Relaxed surfaces of SrLaGa4 (P6/mmm)

Miller indices refer to the conventional cell with roughly a = 4.3 Å, c = 9.3 Å. A slab's termination, or an adsorbate's site, needn't be the most stable one. Unless it was free, the lattice is the bulk crystal's, which may come from another functional.

A (0001) slab (8 Ga, 2 La and 2 Sr atoms), relaxed in r2SCAN with the first 6 atoms held:
12
Lattice="4.3154 0 0 -2.1577 3.7373 0 0 0 31.6507" pbc="T T F"
Ga 2.158 1.246 12.182
Ga 0 2.492 12.182
Sr 0 0 14.611
Ga 2.158 1.246 17.04
Ga 0 2.492 17.04
La 0 0 19.221
Ga 2.158 1.246 7.981
Ga 0 2.492 7.981
La 0 0 9.931
Ga 2.158 1.246 21.412
Ga 0 2.492 21.412
Sr 0 0 23.673

A (0001) slab (16 Ga, 4 La and 4 Sr atoms), relaxed in r2SCAN:
24
Lattice="4.3154 0 0 0 7.4746 0 0 0 34.0795" pbc="T T F"
Sr 0 0 8.199
Ga 2.158 1.268 10.256
Ga 0 2.503 10.284
Ga 0 4.971 10.284
Ga 2.158 6.206 10.256
La 2.158 3.737 12.433
La 0 0 12.478
Ga 2.158 1.243 14.629
Ga 0 2.49 14.603
Ga 0 4.985 14.603
Ga 2.158 6.231 14.629
Sr 2.158 3.737 17.027
Sr 0 0 17.053
Ga 2.158 1.247 19.477
Ga 0 2.494 19.451
Ga 0 4.98 19.451
Ga 2.158 6.227 19.477
La 0 0 21.646
La 2.158 3.737 21.601
Ga 2.158 1.234 23.796
Ga 0 2.469 23.824
Ga 0 5.006 23.824
Ga 2.158 6.24 23.796
Sr 2.158 3.737 25.88

A (10-12) slab (20 Ga, 5 La and 5 Sr atoms), relaxed in r2SCAN:
30
Lattice="4.3154 0 0 0 11.869 0 0 0 28.376" pbc="T T F"
Ga 2.158 4.708 8.063
Ga 0 10.87 8.145
La 2.158 1.235 8.341
Sr 0 7.256 8.368
Ga 0 3.645 8.603
Ga 2.158 9.874 8.947
Ga 0 2.04 10.622
Ga 2.158 8.246 10.874
Sr 2.158 4.789 11.287
La 0 10.682 11.351
Ga 2.158 1.377 11.69
Ga 0 7.417 11.832
Ga 2.158 11.655 13.607
Ga 0 5.854 13.742
Sr 0 2.455 14.188
La 2.158 8.389 14.188
Ga 0 10.924 14.634
Ga 2.158 5.123 14.769
Ga 0 9.362 16.544
Ga 2.158 3.533 16.686
La 0 6.096 17.025
Sr 2.158 0.121 17.089
Ga 2.158 8.532 17.502
Ga 0 2.869 17.754
Ga 2.158 6.904 19.429
Ga 0 1.264 19.774
La 2.158 3.675 20.035
Sr 0 9.523 20.008
Ga 0 5.908 20.231
Ga 2.158 0.202 20.313

A (10-13) slab (40 Ga, 10 La and 10 Sr atoms), relaxed in r2SCAN:
60
Lattice="4.3154 0 0 0 29.0317 0 0 0 27.5087" pbc="T T F"
Sr 0 0.552 7.985
Ga 0 3.879 8.419
Ga 2.158 18.497 8.563
Ga 2.158 2.699 8.972
La 0 20.573 8.975
La 2.158 5.966 9.052
Ga 0 17.366 9.213
Ga 0 23.923 9.294
Ga 2.158 9.342 9.393
Ga 2.158 22.805 9.848
Ga 0 8.229 9.859
Sr 0 11.693 10.085
Sr 2.158 26.172 10.185
Ga 2.158 0.548 10.384
Ga 0 15.164 10.541
Ga 2.158 14.102 11.21
Ga 2.158 20.543 11.219
Ga 0 28.663 11.258
Ga 0 6.161 11.409
La 0 2.905 11.499
La 2.158 17.308 11.533
Ga 0 19.838 12.325
Ga 2.158 5.317 12.351
Sr 0 23.237 12.533
Sr 2.158 8.752 12.617
Ga 2.158 12.167 12.734
Ga 0 26.709 12.79
Ga 0 11.246 13.622
Ga 2.158 25.79 13.652
La 2.158 0.041 13.754
La 0 14.557 13.754
Ga 2.158 3.324 13.857
Ga 0 17.868 13.887
Ga 0 2.405 14.719
Ga 2.158 16.947 14.774
Sr 2.158 20.363 14.892
Sr 0 5.878 14.976
Ga 0 9.277 15.184
Ga 2.158 23.797 15.158
La 2.158 11.807 15.975
La 0 26.21 16.009
Ga 0 22.954 16.1
Ga 0 0.452 16.25
Ga 2.158 8.571 16.289
Ga 2.158 15.012 16.299
Ga 0 13.95 16.968
Ga 2.158 28.566 17.125
Sr 2.158 2.942 17.324
Sr 0 17.421 17.424
Ga 0 20.886 17.65
Ga 2.158 6.31 17.661
Ga 2.158 19.772 18.115
Ga 0 5.192 18.214
Ga 0 11.748 18.296
La 0 8.542 18.534
La 2.158 23.148 18.457
Ga 2.158 26.415 18.537
Ga 2.158 10.617 18.946
Ga 0 25.236 19.09
Sr 0 28.562 19.523

A (11-24) slab (28 Ga, 7 La and 7 Sr atoms), relaxed in r2SCAN:
42
Lattice="7.4746 0 0 0 12.6292 0 0 0 25.2605" pbc="T T F"
La 0 0.422 7.968
Ga 1.21 3.62 7.987
Ga 6.264 3.62 7.987
Sr 0 6.857 7.951
Ga 1.23 10.208 8.154
Ga 6.245 10.208 8.154
Ga 2.499 2.012 9.351
Ga 4.976 2.012 9.351
Sr 3.737 5.25 9.413
La 3.737 11.506 9.42
Ga 2.489 8.519 9.545
Ga 4.986 8.519 9.545
Ga 1.258 0.513 10.932
Ga 6.217 0.513 10.932
Ga 1.268 6.991 11.088
Ga 6.207 6.991 11.088
Sr 0 3.796 11.152
La 0 10.045 11.194
Ga 2.504 11.7 12.536
Ga 4.97 11.7 12.536
Sr 3.737 2.307 12.63
La 3.737 8.622 12.63
Ga 2.504 5.543 12.725
Ga 4.97 5.543 12.725
Sr 0 0.818 14.109
La 0 7.198 14.066
Ga 1.268 10.252 14.173
Ga 6.207 10.252 14.173
Ga 1.258 4.101 14.328
Ga 6.217 4.101 14.328
Ga 2.489 8.724 15.715
Ga 4.986 8.724 15.715
La 3.737 5.738 15.841
Sr 3.737 11.993 15.847
Ga 2.499 2.602 15.909
Ga 4.976 2.602 15.909
Ga 1.23 7.035 17.106
Ga 6.245 7.035 17.106
Ga 1.21 0.994 17.273
Ga 6.264 0.994 17.273
La 0 4.191 17.293
Sr 0 10.386 17.31
